Relaxed structures from a DFT study of Al on Ge's site next to interstitial F in Ge (Fd-3m); at the measured lattice

They can include metastable forms, forms that only their symmetry keeps from distorting, and reference structures, such as a clean host or a free molecule. Many lattices were held, and may come from another functional. Learned potentials proposed many of the starting structures, and made any amorphous part.

A supercell with the defect (1 Al, 1 F and 215 Ge atoms), relaxed in r2SCAN:
217
Lattice="-16.9712 0.0001 0 -0.0001 16.9732 0 0 0 -16.9735" pbc="T T T"
Ge -16.318 0.713 -16.318
Ge -10.609 0.705 -16.287
Ge -4.94 0.712 -16.28
Ge -13.43 3.527 -16.264
Ge -7.777 3.535 -16.265
Ge -2.119 3.54 -16.252
Ge -16.26 6.351 -16.262
Ge -10.607 6.371 -16.281
Ge -4.955 6.367 -16.252
Ge -13.443 9.179 -16.274
Ge -7.783 9.2 -16.252
Ge -2.129 9.185 -16.267
Ge -16.273 12.013 -16.277
Ge -10.606 11.996 -16.291
Ge -4.963 12.022 -16.265
Ge -13.448 14.844 -16.293
Ge -2.136 14.844 -16.279
Ge -7.775 14.863 -16.261
Ge -11.999 2.118 -14.857
Ge -6.352 2.118 -14.865
Ge -9.202 4.955 -14.868
Ge -12.023 7.772 -14.859
Ge -0.711 7.765 -14.858
Ge -14.861 10.591 -14.866
Ge -3.549 10.6 -14.857
Ge -12.041 13.39 -14.903
Ge -0.727 13.423 -14.869
Ge -14.934 16.245 -14.938
Ge -9.187 16.294 -14.858
Ge -3.541 16.264 -14.863
Ge -0.706 2.122 -14.843
Ge -14.836 4.945 -14.847
Ge -3.541 4.948 -14.844
Ge -6.377 7.776 -14.843
Ge -9.196 10.614 -14.838
Ge -6.364 13.447 -14.846
Ge -13.547 0.716 -13.558
Ge -16.296 14.835 -13.452
Ge -10.573 14.775 -13.517
Ge -7.765 0.729 -13.435
Ge -2.136 0.706 -13.441
Ge -16.248 3.529 -13.428
Ge -10.587 3.541 -13.432
Ge -4.957 3.534 -13.431
Ge -13.425 6.355 -13.429
Ge -7.788 6.353 -13.434
Ge -2.119 6.352 -13.432
Ge -16.272 9.177 -13.442
Ge -10.609 9.179 -13.437
Ge -4.956 9.183 -13.434
Ge -13.45 11.996 -13.447
Ge -7.776 12.03 -13.426
Ge -2.136 12.01 -13.444
Ge -4.951 14.859 -13.43
Ge -12.426 15.87 -12.412
Ge -14.841 2.114 -12.001
Ge -3.541 2.121 -12.019
Ge -9.131 2.176 -12.033
Ge -12.011 4.944 -12.014
Ge -0.701 4.941 -12.019
Ge -6.337 4.98 -12.016
Ge -14.854 7.767 -12.027
Ge -9.193 7.771 -12.017
Ge -3.531 7.775 -12.025
Ge -12.028 10.592 -12.027
Ge -6.361 10.604 -12.018
Ge -0.741 10.573 -12.035
Ge -14.948 13.34 -12.047
Ge -9.188 13.434 -11.997
Ge -3.541 13.429 -12.027
Ge -6.365 16.275 -12.018
Ge -0.724 16.26 -12.03
F -11.56 0.037 -11.163
Ge -16.28 0.698 -10.615
Ge -4.957 0.714 -10.596
Ge -13.421 3.539 -10.581
Ge -2.123 3.532 -10.606
Ge -7.74 3.576 -10.612
Ge -16.278 6.37 -10.603
Ge -10.604 6.36 -10.593
Ge -4.934 6.378 -10.603
Ge -13.443 9.179 -10.607
Ge -7.775 9.185 -10.606
Ge -2.134 9.178 -10.607
Ge -16.326 11.963 -10.601
Ge -10.611 12.002 -10.612
Ge -4.941 12.008 -10.602
Ge -13.564 14.714 -10.605
Ge -2.135 14.845 -10.608
Ge -7.762 14.852 -10.587
Al -10.355 0.981 -10.328
Ge -6.36 2.136 -9.18
Ge -0.705 2.124 -9.194
Ge -14.857 4.96 -9.205
Ge -9.177 4.961 -9.179
Ge -3.524 4.958 -9.19
Ge -12.019 7.778 -9.187
Ge -6.349 7.789 -9.187
Ge -0.71 7.786 -9.191
Ge -14.854 10.599 -9.197
Ge -9.185 10.601 -9.192
Ge -3.52 10.608 -9.191
Ge -12.003 13.435 -9.203
Ge -6.349 13.426 -9.198
Ge -0.708 13.444 -9.195
Ge -14.839 16.285 -9.207
Ge -3.538 16.27 -9.192
Ge -11.998 2.242 -9.085
Ge -9.117 16.26 -9.136
Ge -13.414 0.733 -7.784
Ge -2.121 0.708 -7.779
Ge -16.255 3.533 -7.783
Ge -4.939 3.544 -7.771
Ge -13.441 6.365 -7.775
Ge -7.768 6.378 -7.771
Ge -2.115 6.367 -7.772
Ge -16.269 9.195 -7.773
Ge -10.605 9.193 -7.773
Ge -4.942 9.204 -7.771
Ge -13.434 12.025 -7.791
Ge -7.778 12.025 -7.781
Ge -2.121 12.032 -7.774
Ge -16.248 14.858 -7.789
Ge -10.587 14.859 -7.78
Ge -4.953 14.855 -7.775
Ge -7.733 0.703 -7.73
Ge -10.6 3.624 -7.689
Ge -14.855 2.108 -6.368
Ge -9.178 2.137 -6.353
Ge -3.523 2.128 -6.358
Ge -0.697 4.948 -6.37
Ge -6.353 4.962 -6.357
Ge -14.855 7.779 -6.366
Ge -9.183 7.792 -6.355
Ge -3.529 7.785 -6.362
Ge -12.024 10.609 -6.37
Ge -6.361 10.619 -6.364
Ge -0.708 10.615 -6.368
Ge -14.838 13.444 -6.374
Ge -9.206 13.424 -6.365
Ge -3.539 13.442 -6.366
Ge -12.011 16.275 -6.376
Ge -0.698 16.27 -6.376
Ge -12.021 5.012 -6.307
Ge -6.33 16.275 -6.331
Ge -10.602 0.718 -4.955
Ge -13.44 3.535 -4.958
Ge -16.266 6.362 -4.951
Ge -13.438 9.19 -4.955
Ge -16.26 12.026 -4.964
Ge -13.426 14.859 -4.962
Ge -7.787 14.852 -4.963
Ge -2.115 14.852 -4.963
Ge -16.274 0.712 -4.948
Ge -4.928 0.712 -4.931
Ge -7.767 3.544 -4.937
Ge -2.112 3.543 -4.946
Ge -10.599 6.402 -4.913
Ge -4.942 6.374 -4.94
Ge -7.772 9.205 -4.942
Ge -2.121 9.198 -4.948
Ge -10.609 12.009 -4.945
Ge -4.954 12.031 -4.947
Ge -0.709 13.431 -3.551
Ge -14.852 16.265 -3.551
Ge -12.017 2.131 -3.544
Ge -6.348 2.131 -3.528
Ge -0.707 2.125 -3.532
Ge -14.853 4.945 -3.543
Ge -9.182 4.964 -3.527
Ge -3.528 4.955 -3.532
Ge -12.02 7.801 -3.518
Ge -6.36 7.787 -3.53
Ge -0.711 7.775 -3.54
Ge -14.856 10.604 -3.55
Ge -9.192 10.612 -3.526
Ge -3.543 10.609 -3.539
Ge -12.022 13.436 -3.547
Ge -6.377 13.443 -3.543
Ge -9.189 16.273 -3.547
Ge -3.524 16.261 -3.539
Ge -13.44 0.709 -2.138
Ge -7.772 0.709 -2.13
Ge -2.132 0.711 -2.134
Ge -16.265 3.539 -2.119
Ge -10.604 3.542 -2.126
Ge -4.942 3.544 -2.111
Ge -13.439 6.359 -2.129
Ge -7.772 6.374 -2.11
Ge -2.121 6.365 -2.114
Ge -16.268 9.187 -2.128
Ge -10.606 9.204 -2.11
Ge -4.954 9.199 -2.113
Ge -13.442 12.017 -2.138
Ge -7.784 12.032 -2.115
Ge -2.128 12.019 -2.129
Ge -16.271 14.848 -2.138
Ge -4.956 14.849 -2.133
Ge -10.606 14.852 -2.135
Ge -14.848 2.12 -0.715
Ge -9.184 2.127 -0.719
Ge -3.521 2.129 -0.707
Ge -12.022 4.95 -0.713
Ge -0.707 4.947 -0.702
Ge -6.359 4.956 -0.699
Ge -14.856 7.768 -0.715
Ge -9.19 7.794 -0.704
Ge -3.543 7.776 -0.705
Ge -12.034 10.603 -0.717
Ge -6.375 10.612 -0.705
Ge -0.716 10.6 -0.717
Ge -14.86 13.428 -0.726
Ge -3.548 13.431 -0.717
Ge -9.195 13.451 -0.704
Ge -12.026 16.265 -0.726
Ge -6.358 16.272 -0.716
Ge -0.735 16.257 -0.74
